Relaxed structures from a DFT study of the reaction OH* + aniline → NHPh* + H2O (surface group's replacement) on α-cristobalite SiO2(101) with 4.9 single silanols per nm²

They can include metastable forms and reference structures, such as a clean host or a free molecule. Learned potentials proposed many of the starting structures, and made any amorphous part.

A slab (C6H21NO63Si32), relaxed in r2SCAN+rVV10 with the first 40 atoms held:
123
Lattice="12.8567 0 0 -2.0524 12.6918 0 0 0 25" pbc="T T F"
H 7.08 2.814 6
H 3.353 5.987 6
H -0.375 9.16 6
H 8.755 12.333 6
H 1.73 0.184 6.474
H 10.859 3.357 6.474
H 7.132 6.53 6.474
H 3.405 9.703 6.474
O 5.86 1.102 7.332
O 2.133 4.275 7.332
O 11.262 7.448 7.332
O 7.535 10.621 7.332
Si 6.589 2.542 7.355
Si 2.862 5.715 7.355
Si -0.866 8.888 7.355
Si 8.264 12.061 7.355
Si 2.254 0.294 7.843
O 9.266 0.518 7.774
Si 11.383 3.467 7.843
O 5.539 3.691 7.774
Si 7.656 6.64 7.843
O 1.812 6.864 7.774
Si 3.929 9.813 7.843
O 10.942 10.037 7.774
O 0 2.816 7.898
O 9.129 5.989 7.898
O 5.402 9.162 7.898
O 1.675 12.335 7.898
Si 5.232 0.017 8.345
O 2.383 1.84 8.29
Si 1.505 3.19 8.345
O 11.512 5.013 8.29
Si 10.634 6.363 8.345
O 7.785 8.186 8.29
Si 6.907 9.536 8.345
O 4.058 11.358 8.29
O 7.806 2.577 8.414
O 4.078 5.75 8.414
O 0.351 8.923 8.414
O 9.48 12.096 8.414
Si 10.775 11.237 8.849
Si 9.107 1.719 8.852
O 10.408 2.677 8.864
Si 5.378 4.892 8.853
O 6.68 5.848 8.864
Si 1.65 8.066 8.857
O 2.954 9.02 8.863
O -0.774 12.188 8.866
O 5.229 0.642 9.833
O 1.535 3.83 9.824
O 10.668 7.007 9.822
O 6.938 10.177 9.823
O 10.527 10.659 10.334
O 8.932 1.146 10.353
O 5.198 4.318 10.353
O 1.468 7.515 10.366
O 0.123 2.141 11.248
O 9.218 5.339 11.23
Si 4.608 0.414 11.303
Si 0.881 3.571 11.271
Si 10.004 6.754 11.264
O 5.491 8.526 11.257
Si 6.289 9.935 11.273
O 1.793 11.681 11.342
O -0.153 4.766 11.609
O 8.983 7.954 11.607
O 5.289 11.152 11.62
O 3.594 1.62 11.657
Si 11.069 10.835 11.848
Si 9.435 1.363 11.879
Si 5.69 4.53 11.882
Si 1.945 7.699 11.905
O -0.317 10.192 11.959
O 10.903 0.742 12.116
O 7.162 3.916 12.125
O 3.423 7.093 12.13
O 9.555 2.929 12.249
O -1.64 12.394 12.244
O 5.807 6.098 12.252
O 2.052 9.252 12.344
O 5.815 0.478 12.379
Si 12.455 1.089 12.373
O 2.043 3.613 12.395
Si 8.708 4.297 12.366
O 11.164 6.764 12.392
Si 4.968 7.471 12.377
O 7.454 9.95 12.392
Si 1.177 10.613 12.401
Si -0.375 5.897 12.749
O 8.385 0.599 12.843
Si 3.367 2.767 12.781
O 4.649 3.754 12.846
O 0.903 6.882 12.838
Si 8.765 9.078 12.755
O 10.05 10.056 12.837
Si 5.068 12.286 12.752
O -0.175 1.751 13.844
O 8.925 4.974 13.834
O 5.176 8.136 13.853
O 1.134 11.267 13.878
H 0.718 1.67 14.205
O 3.01 2.126 14.23
H 9.826 4.921 14.181
O -0.73 5.188 14.173
H 6.085 8.132 14.186
O 8.405 8.362 14.173
H 4.901 10.447 14.198
N 4.768 11.452 14.215
H 8.799 7.502 14.349
H -0.306 4.346 14.368
H 1.824 11.11 14.534
H 3.616 1.492 14.633
H 6.367 1.31 14.896
C 4.008 11.899 15.287
C 5.867 0.578 15.523
H 3.546 9.916 15.98
C 3.388 10.978 16.145
C 5.067 1.001 16.575
H 4.941 2.064 16.746
C 2.59 11.417 17.194
C 4.441 0.082 17.413
H 2.12 10.687 17.842
H 3.817 0.423 18.229

A slab (C6H21NO63Si32), relaxed in r2SCAN+rVV10 with the first 40 atoms held:
123
Lattice="12.8567 0 0 -2.0524 12.6918 0 0 0 25" pbc="T T F"
H 7.08 2.814 6
H 3.353 5.987 6
H -0.375 9.16 6
H 8.755 12.333 6
H 1.73 0.184 6.474
H 10.859 3.357 6.474
H 7.132 6.53 6.474
H 3.405 9.703 6.474
O 5.86 1.102 7.332
O 2.133 4.275 7.332
O 11.262 7.448 7.332
O 7.535 10.621 7.332
Si 6.589 2.542 7.355
Si 2.862 5.715 7.355
Si -0.866 8.888 7.355
Si 8.264 12.061 7.355
Si 2.254 0.294 7.843
O 9.266 0.518 7.774
Si 11.383 3.467 7.843
O 5.539 3.691 7.774
Si 7.656 6.64 7.843
O 1.812 6.864 7.774
Si 3.929 9.813 7.843
O 10.942 10.037 7.774
O 0 2.816 7.898
O 9.129 5.989 7.898
O 5.402 9.162 7.898
O 1.675 12.335 7.898
Si 5.232 0.017 8.345
O 2.383 1.84 8.29
Si 1.505 3.19 8.345
O 11.512 5.013 8.29
Si 10.634 6.363 8.345
O 7.785 8.186 8.29
Si 6.907 9.536 8.345
O 4.058 11.358 8.29
O 7.806 2.577 8.414
O 4.078 5.75 8.414
O 0.351 8.923 8.414
O 9.48 12.096 8.414
Si 9.107 1.72 8.849
Si 10.775 11.238 8.849
O 10.408 2.675 8.864
Si 5.379 4.892 8.854
O 6.68 5.848 8.863
Si 1.65 8.065 8.858
O 2.953 9.021 8.864
O -0.773 12.187 8.867
O 5.242 0.654 9.82
O 1.552 3.816 9.833
O 10.677 7.008 9.82
O 6.902 10.183 9.828
O 8.926 1.141 10.346
O 10.523 10.675 10.34
O 5.206 4.315 10.356
O 1.465 7.502 10.362
O 0.163 2.093 11.237
O 9.251 5.307 11.212
Si 4.641 0.412 11.29
Si 0.911 3.529 11.281
Si 10.025 6.728 11.262
O 5.528 8.492 11.271
Si 6.298 9.916 11.299
O 1.83 11.676 11.341
O 3.601 1.599 11.637
O -0.132 4.711 11.632
O 8.996 7.915 11.62
O 5.276 11.089 11.732
Si 11.089 10.814 11.849
Si 9.453 1.342 11.864
Si 5.712 4.515 11.884
Si 1.953 7.674 11.9
O -0.291 10.179 11.915
O 10.923 0.71 12.064
O 7.186 3.899 12.113
O 3.435 7.07 12.103
O 9.581 2.905 12.249
O 5.861 0.503 12.338
O 5.818 6.075 12.276
O 2.05 9.224 12.342
O -1.619 12.365 12.298
Si 12.464 1.06 12.362
O 2.061 3.546 12.421
Si 8.734 4.275 12.355
O 11.193 6.733 12.38
Si 4.975 7.449 12.388
O 7.499 9.937 12.379
Si 1.202 10.596 12.38
O 8.424 0.575 12.839
Si 3.409 2.727 12.785
O 4.679 3.724 12.85
Si -0.356 5.859 12.754
O 0.925 6.84 12.835
Si 8.791 9.049 12.759
O 10.089 10.012 12.837
Si 5.078 12.295 12.795
O -0.219 1.756 13.829
O 8.949 4.962 13.819
O 5.141 8.11 13.865
O 1.255 11.16 13.895
H 1.117 12.095 14.071
O 3.133 2.002 14.217
H 9.854 4.927 14.162
O -0.724 5.159 14.179
H 6.044 8.168 14.205
O 8.432 8.344 14.181
H 0.638 1.642 14.257
H -0.357 4.283 14.343
H 8.771 7.455 14.331
N 4.733 11.649 14.337
H 4.625 10.646 14.417
H 6.898 1.606 14.684
H 3.86 1.913 14.851
C 4.082 12.381 15.33
C 6.253 1.086 15.384
H 3.164 10.666 16.239
C 5.557 1.817 16.341
C 3.274 11.744 16.279
H 5.675 2.894 16.369
C 2.585 12.481 17.229
C 4.735 1.177 17.265
H 1.955 11.963 17.943
H 4.193 1.748 18.007
